Relaxed structures from a DFT study of Ga(acac)3 adsorbed on bare Cu(111)

They can include metastable forms and reference structures, such as a clean host or a free molecule. Learned potentials proposed many of the starting structures, and made any amorphous part.

A slab (C15Cu108GaH21O6), relaxed in r2SCAN+rVV10 with the first 54 atoms held:
151
Lattice="13.0813 0 0 -6.5407 11.3288 0 0 0 30" pbc="T T F"
Cu 2.907 0 5
Cu 7.267 0 5
Cu 11.628 0 5
Cu 0.727 1.259 5
Cu 5.087 1.259 5
Cu 9.448 1.259 5
Cu -1.454 2.518 5
Cu 2.907 2.518 5
Cu 7.267 2.518 5
Cu 0.727 3.776 5
Cu 5.087 3.776 5
Cu 9.448 3.776 5
Cu -1.454 5.035 5
Cu 2.907 5.035 5
Cu 7.267 5.035 5
Cu -3.634 6.294 5
Cu 0.727 6.294 5
Cu 5.087 6.294 5
Cu -1.454 7.553 5
Cu 2.907 7.553 5
Cu 7.267 7.553 5
Cu -3.634 8.811 5
Cu 0.727 8.811 5
Cu 5.087 8.811 5
Cu -5.814 10.07 5
Cu -1.454 10.07 5
Cu 2.907 10.07 5
Cu 1.454 0 7.056
Cu 5.814 0 7.056
Cu 10.174 0 7.056
Cu -0.727 1.259 7.056
Cu 3.634 1.259 7.056
Cu 7.994 1.259 7.056
Cu 1.454 2.518 7.056
Cu 5.814 2.518 7.056
Cu 10.174 2.518 7.056
Cu -0.727 3.776 7.056
Cu 3.634 3.776 7.056
Cu 7.994 3.776 7.056
Cu -2.907 5.035 7.056
Cu 1.454 5.035 7.056
Cu 5.814 5.035 7.056
Cu -0.727 6.294 7.056
Cu 3.634 6.294 7.056
Cu 7.994 6.294 7.056
Cu -2.907 7.553 7.056
Cu 1.454 7.553 7.056
Cu 5.814 7.553 7.056
Cu -5.087 8.811 7.056
Cu -0.727 8.811 7.056
Cu 3.634 8.811 7.056
Cu -2.907 10.07 7.056
Cu 1.454 10.07 7.056
Cu 5.814 10.07 7.056
Cu 2.171 1.244 9.097
Cu 6.532 1.247 9.095
Cu 10.888 1.244 9.087
Cu -0.006 2.506 9.102
Cu 4.355 2.504 9.094
Cu 8.709 2.5 9.092
Cu 2.171 3.762 9.102
Cu 6.536 3.763 9.098
Cu 10.891 3.756 9.083
Cu 0.007 5.026 9.126
Cu 4.354 5.019 9.093
Cu 8.714 5.022 9.095
Cu -2.188 6.285 9.088
Cu 2.167 6.29 9.149
Cu 6.535 6.28 9.094
Cu -0.002 7.528 9.119
Cu 4.342 7.532 9.112
Cu 8.719 7.544 9.09
Cu -2.185 8.803 9.094
Cu 2.182 8.791 9.135
Cu 6.542 8.799 9.081
Cu -4.362 10.059 9.093
Cu -0.006 10.056 9.094
Cu 4.345 10.06 9.1
Cu -2.187 11.318 9.098
Cu 2.171 11.313 9.103
Cu 6.532 11.316 9.09
Cu 0.719 1.228 11.139
Cu 5.077 1.237 11.14
Cu 9.436 1.249 11.138
Cu 2.905 2.483 11.128
Cu 7.255 2.494 11.141
Cu 11.612 2.488 11.122
Cu 5.085 3.747 11.136
Cu 9.423 3.749 11.123
Cu -1.492 5.006 11.08
Cu 2.915 4.995 11.125
Cu 7.261 5.01 11.142
Cu 5.096 6.256 11.125
Cu 9.426 6.277 11.124
Cu -1.485 7.543 11.125
Cu 7.266 7.53 11.12
Cu -3.648 8.796 11.139
Cu 0.7 8.807 11.129
Cu 5.102 8.803 11.078
Cu -1.471 10.056 11.137
Cu 7.269 10.058 11.12
Cu -3.642 11.309 11.142
Cu 0.708 11.317 11.131
Cu 5.082 11.323 11.123
Cu 0.725 3.731 11.162
Cu 0.705 6.282 11.232
Cu 2.912 7.527 11.231
Cu 2.893 10.075 11.168
H -1.966 5.382 13.339
H 5.628 8.423 13.336
O 0.473 6.125 13.596
O 3.199 7.66 13.599
H 4.043 2.965 13.947
C 0.057 4.933 13.899
C 3.603 8.857 13.902
H -1.735 3.727 13.988
C 5.071 9.045 14.047
H 5.38 10.086 13.958
C 0.926 3.87 14.14
C -1.413 4.765 14.058
H -0.46 10.703 14.089
H 0.514 2.873 14.221
C 2.721 9.904 14.156
H 3.117 10.908 14.231
H 7.452 0.477 14.354
H 2.68 1.926 14.415
C 2.294 4.051 14.427
C 1.364 9.699 14.471
C 3.186 2.868 14.621
O 2.838 5.19 14.59
O 0.846 8.553 14.668
C 0.454 10.868 14.667
Ga 1.844 6.882 14.786
H 5.326 8.674 15.047
H -1.656 5.162 15.052
H 3.577 2.873 15.642
H 0.165 10.927 15.72
O 0.666 6.218 16.227
O 3.1 7.433 16.214
C 1.067 5.724 17.33
C 3.264 6.819 17.317
H -0.17 4.005 17.407
H 5.377 6.711 17.403
C 2.33 5.947 17.884
C 0.068 4.862 18.043
C 4.559 7.097 18.018
H 4.701 8.176 18.099
H -0.857 5.425 18.18
H 2.57 5.476 18.826
H 0.429 4.509 19.006
H 4.608 6.643 19.005

A slab (C15Cu108GaH21O6), relaxed in r2SCAN+rVV10 with the first 54 atoms held:
151
Lattice="13.0813 0 0 -6.5407 11.3288 0 0 0 30" pbc="T T F"
Cu 2.907 0 5
Cu 7.267 0 5
Cu 11.628 0 5
Cu 0.727 1.259 5
Cu 5.087 1.259 5
Cu 9.448 1.259 5
Cu -1.454 2.518 5
Cu 2.907 2.518 5
Cu 7.267 2.518 5
Cu 0.727 3.776 5
Cu 5.087 3.776 5
Cu 9.448 3.776 5
Cu -1.454 5.035 5
Cu 2.907 5.035 5
Cu 7.267 5.035 5
Cu -3.634 6.294 5
Cu 0.727 6.294 5
Cu 5.087 6.294 5
Cu -1.454 7.553 5
Cu 2.907 7.553 5
Cu 7.267 7.553 5
Cu -3.634 8.811 5
Cu 0.727 8.811 5
Cu 5.087 8.811 5
Cu -5.814 10.07 5
Cu -1.454 10.07 5
Cu 2.907 10.07 5
Cu 1.454 0 7.056
Cu 5.814 0 7.056
Cu 10.174 0 7.056
Cu -0.727 1.259 7.056
Cu 3.634 1.259 7.056
Cu 7.994 1.259 7.056
Cu 1.454 2.518 7.056
Cu 5.814 2.518 7.056
Cu 10.174 2.518 7.056
Cu -0.727 3.776 7.056
Cu 3.634 3.776 7.056
Cu 7.994 3.776 7.056
Cu -2.907 5.035 7.056
Cu 1.454 5.035 7.056
Cu 5.814 5.035 7.056
Cu -0.727 6.294 7.056
Cu 3.634 6.294 7.056
Cu 7.994 6.294 7.056
Cu -2.907 7.553 7.056
Cu 1.454 7.553 7.056
Cu 5.814 7.553 7.056
Cu -5.087 8.811 7.056
Cu -0.727 8.811 7.056
Cu 3.634 8.811 7.056
Cu -2.907 10.07 7.056
Cu 1.454 10.07 7.056
Cu 5.814 10.07 7.056
Cu 2.174 1.245 9.095
Cu 6.528 1.241 9.091
Cu 10.895 1.247 9.103
Cu -0.01 2.503 9.103
Cu 4.355 2.504 9.098
Cu 8.709 2.497 9.082
Cu -2.174 3.766 9.126
Cu 2.173 3.76 9.093
Cu 6.532 3.763 9.095
Cu -0.014 5.031 9.149
Cu 4.354 5.022 9.094
Cu 8.712 5.026 9.087
Cu -2.184 6.269 9.118
Cu 2.16 6.273 9.113
Cu 6.537 6.286 9.09
Cu 0.001 7.532 9.135
Cu 4.36 7.54 9.082
Cu 8.715 7.544 9.094
Cu -2.187 8.797 9.095
Cu 2.164 8.801 9.1
Cu 6.538 8.801 9.094
Cu -4.368 10.059 9.098
Cu -0.01 10.053 9.101
Cu 4.351 10.057 9.09
Cu -2.19 11.317 9.095
Cu 2.167 11.313 9.087
Cu 6.531 11.314 9.097
Cu 0.724 1.224 11.13
Cu 5.073 1.235 11.141
Cu 9.43 1.228 11.12
Cu 2.903 2.488 11.136
Cu 7.241 2.489 11.121
Cu 0.734 3.736 11.125
Cu 9.406 3.747 11.078
Cu 5.078 3.751 11.142
Cu 2.914 4.998 11.126
Cu 7.243 5.018 11.123
Cu 5.084 6.271 11.121
Cu 9.414 6.285 11.126
Cu -1.482 7.548 11.129
Cu 2.919 7.543 11.081
Cu 7.251 7.537 11.14
Cu -3.653 8.797 11.137
Cu 5.087 8.798 11.122
Cu 7.258 10.05 11.142
Cu -1.473 10.058 11.13
Cu 2.9 10.063 11.124
Cu -3.645 11.307 11.14
Cu 0.714 11.318 11.138
Cu 5.078 11.296 11.139
Cu 11.626 2.471 11.165
Cu -1.479 5.023 11.229
Cu 0.728 6.267 11.235
Cu 0.711 8.816 11.165
H 8.905 4.092 13.341
H 3.405 7.156 13.335
O -1.746 4.856 13.596
O 0.973 6.397 13.601
H 9.161 2.421 13.939
C 10.935 3.654 13.887
C 1.383 7.59 13.909
C 9.468 3.462 14.04
H 3.168 8.806 13.993
H 1.924 1.811 14.062
C -1.261 2.606 14.124
C 2.853 7.766 14.061
H -2.663 9.487 14.056
H 11.426 1.6 14.192
C 0.509 8.646 14.159
H 0.914 9.646 14.238
H 0.552 0.705 14.308
H -1.281 10.568 14.347
C 0.097 2.81 14.441
C -0.857 8.455 14.449
C 1.007 1.64 14.632
O 0.614 3.955 14.646
O -1.391 7.312 14.621
C -1.754 9.634 14.646
Ga -0.389 5.624 14.788
H 9.222 3.819 15.047
H 3.106 7.366 15.05
H 1.288 1.572 15.687
H -2.054 9.688 15.696
O -1.635 5.033 16.209
O 0.8 6.263 16.231
C -1.76 5.559 17.361
C 0.437 6.657 17.386
H 9.209 5.625 17.508
H 1.705 8.348 17.558
C -0.805 6.383 17.964
H 9.928 4.144 18.116
C 10.049 5.228 18.081
C 1.461 7.453 18.137
H 2.378 6.867 18.218
H -1.011 6.774 18.95
H -3.06 5.633 19.09
H 1.122 7.743 19.129

A slab (C15Cu108GaH21O6), relaxed in r2SCAN+rVV10 with the first 54 atoms held:
151
Lattice="13.0813 0 0 -6.5407 11.3288 0 0 0 30" pbc="T T F"
Cu 2.907 0 5
Cu 7.267 0 5
Cu 11.628 0 5
Cu 0.727 1.259 5
Cu 5.087 1.259 5
Cu 9.448 1.259 5
Cu -1.454 2.518 5
Cu 2.907 2.518 5
Cu 7.267 2.518 5
Cu 0.727 3.776 5
Cu 5.087 3.776 5
Cu 9.448 3.776 5
Cu -1.454 5.035 5
Cu 2.907 5.035 5
Cu 7.267 5.035 5
Cu -3.634 6.294 5
Cu 0.727 6.294 5
Cu 5.087 6.294 5
Cu -1.454 7.553 5
Cu 2.907 7.553 5
Cu 7.267 7.553 5
Cu -3.634 8.811 5
Cu 0.727 8.811 5
Cu 5.087 8.811 5
Cu -5.814 10.07 5
Cu -1.454 10.07 5
Cu 2.907 10.07 5
Cu 1.454 0 7.056
Cu 5.814 0 7.056
Cu 10.174 0 7.056
Cu -0.727 1.259 7.056
Cu 3.634 1.259 7.056
Cu 7.994 1.259 7.056
Cu 1.454 2.518 7.056
Cu 5.814 2.518 7.056
Cu 10.174 2.518 7.056
Cu -0.727 3.776 7.056
Cu 3.634 3.776 7.056
Cu 7.994 3.776 7.056
Cu -2.907 5.035 7.056
Cu 1.454 5.035 7.056
Cu 5.814 5.035 7.056
Cu -0.727 6.294 7.056
Cu 3.634 6.294 7.056
Cu 7.994 6.294 7.056
Cu -2.907 7.553 7.056
Cu 1.454 7.553 7.056
Cu 5.814 7.553 7.056
Cu -5.087 8.811 7.056
Cu -0.727 8.811 7.056
Cu 3.634 8.811 7.056
Cu -2.907 10.07 7.056
Cu 1.454 10.07 7.056
Cu 5.814 10.07 7.056
Cu 13.073 0.001 9.111
Cu 2.163 1.241 9.134
Cu 6.536 1.247 9.095
Cu 10.891 1.247 9.093
Cu 0.003 2.506 9.148
Cu 4.353 2.505 9.094
Cu 8.713 2.503 9.094
Cu 2.162 3.765 9.119
Cu 6.537 3.762 9.098
Cu 10.896 3.769 9.108
Cu -0.012 5.007 9.129
Cu 4.359 5.018 9.093
Cu 8.713 5.024 9.097
Cu -2.185 6.277 9.107
Cu 2.179 6.279 9.085
Cu 6.534 6.275 9.093
Cu -0.011 7.548 9.082
Cu 4.356 7.533 9.087
Cu 8.715 7.54 9.09
Cu -2.186 8.805 9.089
Cu 2.173 8.799 9.093
Cu 6.53 8.791 9.08
Cu -4.361 10.063 9.101
Cu -0.009 10.064 9.092
Cu 4.352 10.055 9.092
Cu -2.19 11.319 9.104
Cu 2.172 11.314 9.098
Cu 5.088 1.241 11.131
Cu 9.424 1.237 11.138
Cu 2.921 2.502 11.129
Cu 7.255 2.498 11.139
Cu 11.59 2.492 11.126
Cu 5.087 3.759 11.138
Cu 9.42 3.757 11.127
Cu 2.923 5.03 11.121
Cu 7.254 5.014 11.142
Cu 0.724 6.309 11.073
Cu 5.084 6.276 11.14
Cu 9.424 6.279 11.138
Cu -1.469 7.547 11.122
Cu 2.909 7.544 11.119
Cu 7.256 7.52 11.121
Cu -3.637 8.781 11.125
Cu 0.717 8.811 11.122
Cu 5.07 8.786 11.117
Cu -1.456 10.048 11.14
Cu 7.254 10.025 11.077
Cu 2.891 10.051 11.142
Cu 0.716 11.313 11.142
Cu 5.05 11.302 11.123
Cu 0.702 1.232 11.223
Cu 0.736 3.762 11.232
Cu -1.488 5.025 11.185
Cu -3.626 11.299 11.172
H 1.5 6.526 13.323
H 6.513 9.805 13.347
O 0.788 4.061 13.536
O 0.617 0.94 13.603
C 0.011 5.063 13.827
C -5.126 11.291 13.91
H 5.151 2.37 14.009
H 9.281 2.706 13.999
C -1.36 4.907 14.036
C 0.67 6.382 14.025
H -0.024 7.22 13.964
H -5.034 9.133 13.985
H -1.976 5.793 14.113
C 7.33 9.95 14.063
C 2.771 0.152 14.161
H -3.132 10.61 14.242
H 9.135 4.46 14.262
H 5.341 0.649 14.411
C -1.943 3.661 14.354
C 3.323 1.411 14.465
O -1.275 2.596 14.549
C 9.663 3.558 14.568
C 4.798 1.56 14.655
O 2.632 2.464 14.652
Ga 0.687 2.519 14.759
H 1.118 6.345 15.026
H 6.875 9.941 15.061
H 9.47 3.353 15.626
H 5.003 1.858 15.686
O 0.466 1.198 16.216
O 0.755 3.904 16.166
C -0.128 1.416 17.32
C 0.135 3.857 17.278
H -0.623 5.836 17.318
H 5.193 11.019 17.451
C -0.353 2.686 17.861
C -0.038 5.177 17.966
C 12.494 0.192 18.053
H 0.94 5.644 18.095
H 6.79 10.828 18.155
H -0.87 2.758 18.808
H -0.532 5.087 18.931
H 12.084 0.421 19.034

A slab (C15Cu108GaH21O6), relaxed in r2SCAN+rVV10 with the first 54 atoms held:
151
Lattice="13.0813 0 0 -6.5407 11.3288 0 0 0 30" pbc="T T F"
Cu 2.907 0 5
Cu 7.267 0 5
Cu 11.628 0 5
Cu 0.727 1.259 5
Cu 5.087 1.259 5
Cu 9.448 1.259 5
Cu -1.454 2.518 5
Cu 2.907 2.518 5
Cu 7.267 2.518 5
Cu 0.727 3.776 5
Cu 5.087 3.776 5
Cu 9.448 3.776 5
Cu -1.454 5.035 5
Cu 2.907 5.035 5
Cu 7.267 5.035 5
Cu -3.634 6.294 5
Cu 0.727 6.294 5
Cu 5.087 6.294 5
Cu -1.454 7.553 5
Cu 2.907 7.553 5
Cu 7.267 7.553 5
Cu -3.634 8.811 5
Cu 0.727 8.811 5
Cu 5.087 8.811 5
Cu -5.814 10.07 5
Cu -1.454 10.07 5
Cu 2.907 10.07 5
Cu 1.454 0 7.056
Cu 5.814 0 7.056
Cu 10.174 0 7.056
Cu -0.727 1.259 7.056
Cu 3.634 1.259 7.056
Cu 7.994 1.259 7.056
Cu 1.454 2.518 7.056
Cu 5.814 2.518 7.056
Cu 10.174 2.518 7.056
Cu -0.727 3.776 7.056
Cu 3.634 3.776 7.056
Cu 7.994 3.776 7.056
Cu -2.907 5.035 7.056
Cu 1.454 5.035 7.056
Cu 5.814 5.035 7.056
Cu -0.727 6.294 7.056
Cu 3.634 6.294 7.056
Cu 7.994 6.294 7.056
Cu -2.907 7.553 7.056
Cu 1.454 7.553 7.056
Cu 5.814 7.553 7.056
Cu -5.087 8.811 7.056
Cu -0.727 8.811 7.056
Cu 3.634 8.811 7.056
Cu -2.907 10.07 7.056
Cu 1.454 10.07 7.056
Cu 5.814 10.07 7.056
Cu 2.175 1.246 9.093
Cu 6.533 1.251 9.086
Cu 10.888 1.255 9.149
Cu -0.019 2.497 9.111
Cu 4.358 2.51 9.089
Cu 8.718 2.494 9.118
Cu 2.181 3.765 9.081
Cu 6.535 3.77 9.094
Cu 10.903 3.757 9.135
Cu -0.016 5.026 9.1
Cu 4.358 5.025 9.093
Cu 8.714 5.021 9.094
Cu -2.19 6.278 9.103
Cu 2.171 6.282 9.09
Cu 6.534 6.284 9.098
Cu -0.013 7.538 9.087
Cu 4.351 7.539 9.097
Cu 8.711 7.541 9.095
Cu -2.193 8.794 9.092
Cu 2.174 8.801 9.104
Cu 6.535 8.798 9.095
Cu -0.011 10.049 9.082
Cu -4.366 10.057 9.098
Cu 4.349 10.056 9.105
Cu -2.188 11.315 9.094
Cu 2.187 11.32 9.127
Cu 6.533 11.313 9.093
Cu 0.735 1.222 11.123
Cu 5.063 1.243 11.121
Cu 2.905 2.495 11.119
Cu 7.234 2.511 11.122
Cu 0.741 3.768 11.077
Cu 5.072 3.762 11.139
Cu 9.421 3.775 11.129
Cu 2.908 5.024 11.12
Cu 7.249 5.022 11.137
Cu 0.721 6.289 11.124
Cu 5.078 6.275 11.142
Cu 9.429 6.283 11.132
Cu -1.466 7.543 11.139
Cu 2.898 7.522 11.139
Cu 7.257 7.532 11.14
Cu -3.647 8.789 11.141
Cu 0.709 8.783 11.123
Cu 5.084 8.778 11.129
Cu -1.479 10.042 11.122
Cu 7.264 10.041 11.136
Cu -3.641 11.304 11.141
Cu 0.685 11.3 11.077
Cu 5.094 11.29 11.127
Cu 9.424 1.252 11.229
Cu 11.632 2.492 11.23
Cu -1.466 5.041 11.169
Cu 2.902 10.027 11.171
H 6.688 0.459 13.334
H 1.278 3.32 13.331
O 9.151 1.137 13.58
O -1.167 2.606 13.595
C -0.736 3.793 13.903
C 2.161 11.285 13.882
C 0.736 3.947 14.049
H 1.067 4.982 13.97
H 6.145 9.245 14.018
H 0.336 10.131 13.994
H 8.324 5.728 14.091
C 3.002 10.197 14.112
C 0.688 11.16 14.054
C -1.595 4.858 14.16
H -1.176 5.853 14.237
H 2.563 9.211 14.193
H 4.725 8.214 14.311
H -3.361 6.798 14.355
C 4.374 10.342 14.399
C 10.124 4.683 14.471
O 11.489 0.137 14.566
C 5.229 9.133 14.605
O 9.58 3.548 14.665
C 9.241 5.872 14.668
Ga 10.54 1.855 14.775
H 7.005 0.242 15.046
H 0.982 3.56 15.046
H 8.954 5.937 15.721
H 5.523 9.078 15.657
O 9.346 1.211 16.212
O -1.273 2.365 16.208
C 9.735 0.696 17.31
C 11.957 1.739 17.306
H 0.986 1.581 17.392
H 1.9 10.348 17.366
C 11.003 0.884 17.865
C 0.177 1.981 18.009
C 2.176 11.182 18.017
H 0.344 3.055 18.099
H 7.813 0.444 18.178
H 11.232 0.399 18.803
H 0.215 1.518 18.993
H 2.537 10.796 18.967

The free adsorbate (C15GaH21O6), relaxed in r2SCAN+rVV10:
43
C15GaH21O6
Ga 0.06 0.008 -0.105
C 4.119 -1.194 0.096
C 2.689 -1.167 -0.357
O 1.986 -0.232 0.14
C 2.233 -2.127 -1.267
C 0.935 -2.173 -1.786
C 0.574 -3.226 -2.792
O -0.008 -1.376 -1.482
H 4.145 -1.296 1.183
H 4.688 -2.002 -0.359
H 4.585 -0.236 -0.144
H 2.939 -2.868 -1.612
H 1.413 -3.872 -3.042
H 0.202 -2.742 -3.697
H -0.245 -3.828 -2.395
C -0.123 2.514 3.319
C -0.162 1.254 2.503
O 0.098 1.408 1.268
C -0.462 0.037 3.124
C -0.504 -1.199 2.47
C -0.815 -2.441 3.253
O -0.294 -1.384 1.23
H -0.369 2.344 4.365
H -0.82 3.237 2.891
H 0.874 2.951 3.245
H -0.662 0.051 4.186
H 0 -3.156 3.124
H -1.712 -2.905 2.838
H -0.964 -2.244 4.312
C 0.146 3.187 -2.907
C -0.426 2.151 -1.985
O 0.431 1.384 -1.441
C -1.81 2.087 -1.789
C -2.455 1.146 -0.98
C -3.953 1.154 -0.881
O -1.876 0.242 -0.298
H 0.84 3.815 -2.345
H 0.727 2.689 -3.685
H -0.62 3.81 -3.364
H -2.426 2.803 -2.315
H -4.334 0.192 -1.23
H -4.24 1.249 0.167
H -4.407 1.956 -1.46

A slab (C15Cu108GaH21O6), relaxed in rev-vdW-DF2 with the first 54 atoms held:
151
Lattice="13.2553 0 0 -6.6277 11.4794 0 0 0 30.399" pbc="T T F"
Cu 2.946 0 5.066
Cu 7.364 0 5.066
Cu 11.783 0 5.066
Cu 0.737 1.276 5.066
Cu 5.155 1.276 5.066
Cu 9.574 1.276 5.066
Cu -1.473 2.551 5.066
Cu 2.946 2.551 5.066
Cu 7.364 2.551 5.066
Cu 0.737 3.826 5.066
Cu 5.155 3.826 5.066
Cu 9.574 3.826 5.066
Cu -1.473 5.102 5.066
Cu 2.946 5.102 5.066
Cu 7.364 5.102 5.066
Cu -3.682 6.378 5.066
Cu 0.737 6.378 5.066
Cu 5.155 6.378 5.066
Cu -1.473 7.654 5.066
Cu 2.946 7.654 5.066
Cu 7.364 7.654 5.066
Cu -3.682 8.928 5.066
Cu 0.737 8.928 5.066
Cu 5.155 8.928 5.066
Cu -5.891 10.204 5.066
Cu -1.473 10.204 5.066
Cu 2.946 10.204 5.066
Cu 1.473 0 7.15
Cu 5.891 0 7.15
Cu 10.309 0 7.15
Cu -0.737 1.276 7.15
Cu 3.682 1.276 7.15
Cu 8.1 1.276 7.15
Cu 1.473 2.551 7.15
Cu 5.891 2.551 7.15
Cu 10.309 2.551 7.15
Cu -0.737 3.826 7.15
Cu 3.682 3.826 7.15
Cu 8.1 3.826 7.15
Cu -2.946 5.102 7.15
Cu 1.473 5.102 7.15
Cu 5.891 5.102 7.15
Cu -0.737 6.378 7.15
Cu 3.682 6.378 7.15
Cu 8.1 6.378 7.15
Cu -2.946 7.654 7.15
Cu 1.473 7.654 7.15
Cu 5.891 7.654 7.15
Cu -5.155 8.928 7.15
Cu -0.737 8.928 7.15
Cu 3.682 8.928 7.15
Cu -2.946 10.204 7.15
Cu 1.473 10.204 7.15
Cu 5.891 10.204 7.15
Cu 2.194 1.258 9.237
Cu 6.619 1.26 9.218
Cu 11.034 1.26 9.218
Cu -0.007 2.535 9.242
Cu 4.408 2.534 9.218
Cu 8.826 2.533 9.217
Cu 2.194 3.81 9.23
Cu 6.619 3.808 9.219
Cu 11.035 3.81 9.223
Cu -0.014 5.076 9.23
Cu 4.411 5.082 9.218
Cu 8.827 5.086 9.219
Cu -2.219 6.358 9.222
Cu 2.205 6.359 9.209
Cu 6.617 6.355 9.215
Cu -0.012 7.642 9.206
Cu 4.411 7.632 9.212
Cu 8.828 7.636 9.214
Cu -2.217 8.916 9.211
Cu 2.2 8.913 9.215
Cu 6.616 8.906 9.206
Cu -4.423 10.191 9.217
Cu -0.011 10.193 9.214
Cu 4.408 10.187 9.217
Cu -2.219 11.465 9.22
Cu 2.199 11.462 9.219
Cu 6.616 11.472 9.223
Cu 0.726 6.367 11.233
Cu 7.346 10.168 11.239
Cu 9.552 1.25 11.291
Cu 0.715 1.251 11.331
Cu 5.146 1.251 11.286
Cu 2.941 2.527 11.288
Cu 7.348 2.525 11.291
Cu 11.755 2.523 11.287
Cu 0.728 3.803 11.332
Cu 5.144 3.801 11.291
Cu 9.549 3.8 11.283
Cu -1.502 5.078 11.308
Cu 2.942 5.081 11.285
Cu 7.348 5.074 11.293
Cu 5.143 6.352 11.291
Cu 9.552 6.354 11.292
Cu -1.492 7.633 11.275
Cu 2.937 7.632 11.275
Cu 7.349 7.619 11.275
Cu -3.692 8.898 11.277
Cu 0.721 8.914 11.274
Cu 5.136 8.899 11.276
Cu -1.485 10.177 11.292
Cu 2.928 10.179 11.292
Cu -3.686 11.453 11.302
Cu 0.72 11.456 11.293
Cu 5.128 11.452 11.285
H 1.331 6.612 13.586
H 6.839 10.006 13.592
O 0.673 0.981 14.123
O 0.794 4.158 14.079
H -0.23 7.285 14.192
H -4.845 9.366 14.209
H 5.213 2.44 14.29
H 9.461 2.748 14.259
C -0.047 5.117 14.298
C 0.525 6.5 14.331
C 1.537 0.045 14.35
C -5.624 10.126 14.351
C -1.412 4.912 14.545
C 2.888 0.284 14.631
H -2.069 5.782 14.563
H -3.06 10.912 14.651
H 9.262 4.433 14.825
C -1.965 3.653 14.861
H 5.447 0.818 15.002
C 3.404 1.553 14.963
C 9.803 3.494 14.997
C 4.885 1.757 15.094
O -1.274 2.596 15.075
O 2.683 2.59 15.185
Ga 0.712 2.583 15.28
H 0.999 6.622 15.322
H 7.149 9.971 15.334
H 9.561 3.095 15.995
H 5.114 2.249 16.051
O 0.554 1.223 16.747
O 0.723 3.983 16.719
C 0.009 1.415 17.889
C 0.157 3.883 17.863
H -0.698 5.835 17.978
H 5.516 11.089 18.069
C -0.245 2.676 18.453
C 12.903 0.164 18.643
C -0.05 5.187 18.587
H 0.917 5.702 18.688
H -6.094 10.995 18.716
H -0.719 2.715 19.432
H 12.516 0.373 19.647
H -0.498 5.053 19.578
